Relaxed structures from a DFT study of these cases:
- the reaction Si* + F* + Hacac(g) → Si(acac)* + HF(g) at a top Si atom (originally bonded to 3 O and 1 F) on α-cristobalite SiO2(101) with 4.9 F per nm²
- a top Si atom (originally bonded to 3 O and 1 F) carrying 1 acac (the surface has 1 F fewer) on α-cristobalite SiO2(101) with 4.9 F per nm²

They can include metastable forms and reference structures, such as a clean host or a free molecule. Learned potentials proposed many of the starting structures, and made any amorphous part.

A slab (C5F7H15O58Si32), relaxed in r2SCAN+rVV10 with the first 40 atoms held:
117
Lattice="12.8567 0 0 -2.0524 12.6918 0 0 0 27.5" pbc="T T F"
H 7.08 2.814 6
H 3.353 5.987 6
H -0.375 9.16 6
H 8.755 12.333 6
H 1.73 0.184 6.474
H 10.859 3.357 6.474
H 7.132 6.53 6.474
H 3.405 9.703 6.474
O 5.86 1.102 7.332
O 2.133 4.275 7.332
O 11.262 7.448 7.332
O 7.535 10.621 7.332
Si 6.589 2.542 7.355
Si 2.862 5.715 7.355
Si -0.866 8.888 7.355
Si 8.264 12.061 7.355
Si 2.254 0.295 7.843
O 9.267 0.518 7.773
Si 11.383 3.467 7.843
O 5.539 3.691 7.773
Si 7.656 6.64 7.843
O 1.812 6.864 7.773
Si 3.929 9.813 7.843
O 10.941 10.037 7.773
O 0 2.816 7.898
O 9.129 5.989 7.898
O 5.402 9.162 7.898
O 1.675 12.335 7.898
Si 5.232 0.017 8.345
O 2.383 1.84 8.29
Si 1.505 3.19 8.345
O 11.512 5.013 8.29
Si 10.634 6.363 8.345
O 7.785 8.186 8.29
Si 6.907 9.536 8.345
O 4.058 11.358 8.29
O 7.806 2.577 8.414
O 4.078 5.75 8.414
O 0.351 8.923 8.414
O 9.481 12.096 8.414
Si 9.104 1.719 8.844
Si 5.375 4.89 8.846
Si 1.65 8.064 8.841
Si 10.78 11.238 8.842
O 10.406 2.676 8.866
O 6.68 5.848 8.865
O 2.954 9.019 8.867
O -0.775 12.193 8.867
O 5.237 0.656 9.829
O 1.537 3.828 9.824
O 10.683 7.008 9.829
O 6.932 10.149 9.841
O 8.923 1.115 10.33
O 5.171 4.29 10.323
O 1.451 7.464 10.326
O 10.582 10.641 10.33
Si 4.691 0.456 11.345
O 0.236 2.101 11.295
Si 1.021 3.519 11.317
Si 10.193 6.717 11.336
Si 6.426 9.855 11.345
O 9.525 5.252 11.352
O 5.758 8.386 11.381
O 1.917 11.685 11.366
O 7.369 3.792 11.719
O -0.02 4.687 11.747
Si 9.545 1.239 11.816
O 3.691 1.614 11.785
Si 5.855 4.354 11.786
O 3.585 6.962 11.819
Si 2.118 7.625 11.789
O 9.121 7.837 11.783
O -0.157 10.12 11.849
Si -1.626 10.782 11.802
O 5.355 10.978 11.781
O 11.016 0.57 11.882
O 2.256 9.185 12.188
O -1.48 12.334 12.235
O 5.967 0.414 12.348
Si 12.522 0.97 12.279
O 9.715 2.785 12.258
Si 8.834 4.13 12.272
O 5.941 5.902 12.271
Si 5.087 7.257 12.314
Si 1.346 10.51 12.286
O 2.217 3.535 12.37
O 11.432 6.798 12.37
O 7.673 9.937 12.37
O 8.568 0.452 12.824
O 5.032 3.436 12.791
Si -0.142 5.915 12.778
O 1.172 6.842 12.838
Si 8.959 9.076 12.804
O 10.272 10.005 12.84
Si 5.184 12.236 12.782
Si 3.537 2.799 12.996
F 8.767 4.672 13.75
F 12.572 1.525 13.759
F 5.062 7.794 13.797
F 1.346 10.976 13.795
O 3.209 1.594 14.16
F -0.35 5.356 14.237
F 4.955 11.694 14.241
F 8.738 8.529 14.259
O 3.404 4.109 14.362
H -0.534 12.501 15.053
C 2.515 1.654 15.277
C 2.731 4.05 15.432
H 1.675 5.843 15.71
C 2.117 0.328 15.805
C 2.208 2.833 15.907
H 3.399 5.968 16.049
H 0.956 12.409 15.962
C 2.526 5.328 16.167
H 1.553 0.417 16.729
H 1.628 2.812 16.817
H 2.301 5.165 17.219

A slab (C5F7H15O58Si32), relaxed in r2SCAN+rVV10 with the first 40 atoms held:
117
Lattice="12.8567 0 0 -2.0524 12.6918 0 0 0 27.5" pbc="T T F"
H 7.08 2.814 6
H 3.353 5.987 6
H -0.375 9.16 6
H 8.755 12.333 6
H 1.73 0.184 6.474
H 10.859 3.357 6.474
H 7.132 6.53 6.474
H 3.405 9.703 6.474
O 5.86 1.102 7.332
O 2.133 4.275 7.332
O 11.262 7.448 7.332
O 7.535 10.621 7.332
Si 6.589 2.542 7.355
Si 2.862 5.715 7.355
Si -0.866 8.888 7.355
Si 8.264 12.061 7.355
Si 2.254 0.295 7.843
O 9.267 0.518 7.773
Si 11.383 3.467 7.843
O 5.539 3.691 7.773
Si 7.656 6.64 7.843
O 1.812 6.864 7.773
Si 3.929 9.813 7.843
O 10.941 10.037 7.773
O 0 2.816 7.898
O 9.129 5.989 7.898
O 5.402 9.162 7.898
O 1.675 12.335 7.898
Si 5.232 0.017 8.345
O 2.383 1.84 8.29
Si 1.505 3.19 8.345
O 11.512 5.013 8.29
Si 10.634 6.363 8.345
O 7.785 8.186 8.29
Si 6.907 9.536 8.345
O 4.058 11.358 8.29
O 7.806 2.577 8.414
O 4.078 5.75 8.414
O 0.351 8.923 8.414
O 9.481 12.096 8.414
Si 9.104 1.719 8.845
Si 5.375 4.891 8.842
Si 1.649 8.064 8.841
Si 10.779 11.238 8.842
O 10.405 2.677 8.866
O 6.68 5.848 8.865
O 2.953 9.019 8.867
O -0.774 12.191 8.867
O 5.242 0.653 9.83
O 1.541 3.819 9.83
O 10.681 7.006 9.829
O 6.933 10.156 9.839
O 8.92 1.115 10.331
O 5.17 4.291 10.319
O 1.453 7.462 10.325
O 10.578 10.636 10.327
Si 4.685 0.457 11.342
O 0.197 2.101 11.272
Si 1.013 3.501 11.32
Si 10.196 6.719 11.338
Si 6.425 9.866 11.342
O 9.516 5.258 11.357
O 5.741 8.405 11.373
O 1.911 11.688 11.369
O 7.363 3.792 11.722
Si 9.542 1.242 11.818
O 3.691 1.624 11.769
Si 5.857 4.374 11.777
O -0.005 4.687 11.755
O 3.583 6.962 11.824
Si 2.114 7.625 11.79
O 9.126 7.842 11.784
O -0.163 10.119 11.844
Si -1.63 10.787 11.8
O 5.357 10.992 11.782
O 11.003 0.559 11.892
O 2.256 9.188 12.182
O -1.481 12.341 12.216
Si 12.513 0.971 12.275
O 9.713 2.789 12.255
Si 8.83 4.132 12.273
O 5.957 5.924 12.25
Si 5.086 7.269 12.305
Si 1.338 10.508 12.282
O 5.956 0.422 12.355
O 2.193 3.462 12.387
O 11.436 6.793 12.368
O 7.668 9.937 12.371
O 8.556 0.469 12.831
O 5.014 3.494 12.803
Si -0.137 5.911 12.79
O 1.17 6.85 12.841
Si 8.959 9.081 12.804
O 10.267 10.014 12.84
Si 5.18 12.248 12.78
Si 3.549 2.788 12.999
F 12.568 1.533 13.748
F 8.753 4.666 13.754
F 5.071 7.791 13.795
F 1.339 10.969 13.793
O 3.528 1.563 14.189
F -0.361 5.362 14.246
F 4.94 11.709 14.243
F 8.732 8.533 14.259
O 3.287 4.078 14.363
C 3.826 1.598 15.469
C 3.585 3.995 15.589
H 2.818 12.456 15.558
H 1.11 12.334 15.905
C 4.044 0.263 16.072
H 2.676 5.841 16.09
H 4.431 5.863 16.067
C 3.913 2.765 16.187
C 3.562 5.267 16.363
H 4.257 0.334 17.135
H 4.161 2.723 17.237
H 3.595 5.1 17.437

A slab (C5F7H15O58Si32), relaxed in r2SCAN+rVV10 with the first 40 atoms held:
117
Lattice="12.8567 0 0 -2.0524 12.6918 0 0 0 27.5" pbc="T T F"
H 7.08 2.814 6
H 3.353 5.987 6
H -0.375 9.16 6
H 8.755 12.333 6
H 1.73 0.184 6.474
H 10.859 3.357 6.474
H 7.132 6.53 6.474
H 3.405 9.703 6.474
O 5.86 1.102 7.332
O 2.133 4.275 7.332
O 11.262 7.448 7.332
O 7.535 10.621 7.332
Si 6.589 2.542 7.355
Si 2.862 5.715 7.355
Si -0.866 8.888 7.355
Si 8.264 12.061 7.355
Si 2.254 0.295 7.843
O 9.267 0.518 7.773
Si 11.383 3.467 7.843
O 5.539 3.691 7.773
Si 7.656 6.64 7.843
O 1.812 6.864 7.773
Si 3.929 9.813 7.843
O 10.941 10.037 7.773
O 0 2.816 7.898
O 9.129 5.989 7.898
O 5.402 9.162 7.898
O 1.675 12.335 7.898
Si 5.232 0.017 8.345
O 2.383 1.84 8.29
Si 1.505 3.19 8.345
O 11.512 5.013 8.29
Si 10.634 6.363 8.345
O 7.785 8.186 8.29
Si 6.907 9.536 8.345
O 4.058 11.358 8.29
O 7.806 2.577 8.414
O 4.078 5.75 8.414
O 0.351 8.923 8.414
O 9.481 12.096 8.414
Si 9.105 1.722 8.84
Si 1.65 8.063 8.846
Si 10.78 11.238 8.845
O 10.407 2.677 8.868
Si 5.374 4.885 8.859
O 6.678 5.846 8.864
O 2.953 9.021 8.866
O -0.774 12.194 8.868
O 5.209 0.675 9.826
O 1.473 3.872 9.794
O 10.681 6.987 9.837
O 6.985 10.172 9.827
O 8.92 1.122 10.328
O 5.193 4.289 10.349
O 1.463 7.478 10.341
O 10.602 10.641 10.337
Si 1.242 3.494 11.343
O 9.5 5.175 11.3
Si 10.216 6.62 11.336
O 5.804 8.364 11.279
Si 6.503 9.814 11.32
Si 4.804 0.353 11.361
O 0.555 2.022 11.401
O 2.105 11.558 11.353
O 11.137 0.669 11.711
Si 9.626 1.232 11.776
O 7.318 3.755 11.813
Si 5.828 4.399 11.837
O 3.624 6.953 11.793
Si 2.142 7.587 11.804
O -0.09 10.124 11.802
Si -1.583 10.738 11.804
O 5.426 10.906 11.8
O 9.158 7.722 11.851
O 3.739 1.376 11.983
O 0.143 4.524 11.95
O 2.646 3.591 12.065
O 6.161 0.406 12.24
Si 12.617 0.953 12.28
O 9.694 2.758 12.295
Si 8.811 4.101 12.283
O 6.006 5.953 12.261
O 11.481 6.634 12.335
Si 5.124 7.288 12.264
O 2.276 9.123 12.285
O 7.749 9.862 12.345
Si 1.404 10.47 12.296
O -1.473 12.265 12.31
O 8.753 0.341 12.8
Si -0.078 5.831 12.847
Si 9.02 8.998 12.821
O 10.355 9.891 12.823
Si 5.325 12.198 12.75
O 4.948 3.65 12.942
O 1.214 6.786 12.85
Si 3.648 2.651 13.033
F 8.809 4.698 13.743
F 5.106 7.895 13.72
F 12.489 1.476 13.768
F 1.362 11.033 13.773
O 2.41 2.823 14.246
F 5.049 11.706 14.221
O 4.606 1.651 14.268
F -0.335 5.407 14.343
F 8.776 8.518 14.296
C 4.441 1.434 15.51
C 2.333 2.573 15.528
H 0.23 2.649 15.686
H 6.476 0.989 15.915
H 3.365 12.29 15.857
H 1.034 4.161 16.022
C 5.486 0.633 16.199
C 3.319 1.902 16.206
C 1.103 3.082 16.177
H 1.087 2.855 17.239
H 5.367 0.662 17.279
H 3.216 1.712 17.262

A slab (C5F7H15O58Si32), relaxed in r2SCAN+rVV10 with the first 40 atoms held:
117
Lattice="12.8567 0 0 -2.0524 12.6918 0 0 0 27.5" pbc="T T F"
H 7.08 2.814 6
H 3.353 5.987 6
H -0.375 9.16 6
H 8.755 12.333 6
H 1.73 0.184 6.474
H 10.859 3.357 6.474
H 7.132 6.53 6.474
H 3.405 9.703 6.474
O 5.86 1.102 7.332
O 2.133 4.275 7.332
O 11.262 7.448 7.332
O 7.535 10.621 7.332
Si 6.589 2.542 7.355
Si 2.862 5.715 7.355
Si -0.866 8.888 7.355
Si 8.264 12.061 7.355
Si 2.254 0.295 7.843
O 9.267 0.518 7.773
Si 11.383 3.467 7.843
O 5.539 3.691 7.773
Si 7.656 6.64 7.843
O 1.812 6.864 7.773
Si 3.929 9.813 7.843
O 10.941 10.037 7.773
O 0 2.816 7.898
O 9.129 5.989 7.898
O 5.402 9.162 7.898
O 1.675 12.335 7.898
Si 5.232 0.017 8.345
O 2.383 1.84 8.29
Si 1.505 3.19 8.345
O 11.512 5.013 8.29
Si 10.634 6.363 8.345
O 7.785 8.186 8.29
Si 6.907 9.536 8.345
O 4.058 11.358 8.29
O 7.806 2.577 8.414
O 4.078 5.75 8.414
O 0.351 8.923 8.414
O 9.481 12.096 8.414
Si 9.103 1.718 8.848
Si 5.377 4.892 8.842
Si 1.65 8.065 8.844
Si 10.778 11.238 8.845
O 10.407 2.674 8.865
O 6.681 5.848 8.864
O 2.953 9.02 8.866
O -0.775 12.192 8.866
O 5.243 0.656 9.826
O 1.546 3.815 9.835
O 10.662 6.975 9.842
O 6.943 10.171 9.831
O 8.907 1.128 10.336
O 5.176 4.299 10.324
O 1.451 7.47 10.329
O 10.575 10.644 10.331
Si 4.706 0.375 11.321
O 0.237 2.105 11.306
Si 0.992 3.535 11.323
O 9.358 5.273 11.349
Si 10.11 6.701 11.333
O 5.637 8.47 11.305
Si 6.388 9.901 11.322
O 1.886 11.642 11.314
O -0.055 4.697 11.727
O 9.075 7.867 11.743
Si 9.508 1.273 11.832
O 3.682 1.543 11.756
Si 5.777 4.471 11.815
Si 2.066 7.629 11.816
Si -1.669 10.794 11.819
O 5.352 11.05 11.75
O 10.986 0.623 11.899
O 7.235 3.786 11.894
O 3.535 6.969 11.891
O -0.203 10.127 11.89
O 5.958 6.029 12.207
O 2.205 9.184 12.229
O -1.522 12.347 12.239
O 5.933 0.384 12.347
Si 12.497 0.992 12.302
O 9.644 2.826 12.256
Si 8.739 4.152 12.328
Si 5.047 7.349 12.294
Si 1.305 10.515 12.302
O 2.182 3.561 12.406
O 11.327 6.74 12.395
O 7.604 9.92 12.384
O 8.545 0.488 12.847
Si 3.518 2.739 12.824
O 4.744 3.779 12.826
Si -0.213 5.902 12.786
O 1.082 6.854 12.83
Si 8.908 9.077 12.797
O 10.207 10.023 12.837
Si 5.175 12.26 12.815
F 12.551 1.564 13.77
F 8.766 4.712 13.8
F 5.089 7.903 13.767
F 1.338 11.068 13.774
F -0.396 5.307 14.23
F 8.703 8.494 14.239
F 4.961 11.653 14.243
O 3.307 2.097 14.295
O 6.123 2.023 14.602
H 1.49 3.674 15.42
C 3.384 2.707 15.507
C 5.902 2.64 15.634
H 1.467 2.083 16.15
H 7.983 2.763 16.115
C 2.048 3.007 16.084
C 4.557 2.967 16.119
C 7.035 3.125 16.505
H 7.044 4.219 16.519
H 2.126 3.461 17.069
H 4.491 3.452 17.085
H 6.9 2.794 17.537
